Relaxed surfaces of InNaHg2Te4 (I-42m)

Miller indices refer to the conventional cell with roughly a = 6.9 Å, c = 11.9 Å. A slab's termination, or an adsorbate's site, needn't be the most stable one. Unless it was free, the lattice is the bulk crystal's, which may come from another functional.

A (001) slab (4 Hg, 2 In, 2 Na and 8 Te atoms), relaxed in r2SCAN+rVV10:
16
Lattice="6.7411 0 0 0 6.7411 0 0 0 27.5459" pbc="T T F"
Te 5.038 1.349 8.868
Hg 0 3.371 8.863
Te 1.703 5.392 8.868
Na 3.371 3.371 10.434
In 0 0 10.66
Te 1.59 1.695 12.214
Te 5.151 5.046 12.214
Hg 3.371 0 13.609
Hg 0 3.371 13.937
Te 4.961 1.675 15.332
Te 1.78 5.066 15.332
In 3.371 3.371 16.886
Na 0 0 17.112
Hg 3.371 0 18.683
Te 1.668 2.021 18.677
Te 5.073 4.72 18.677
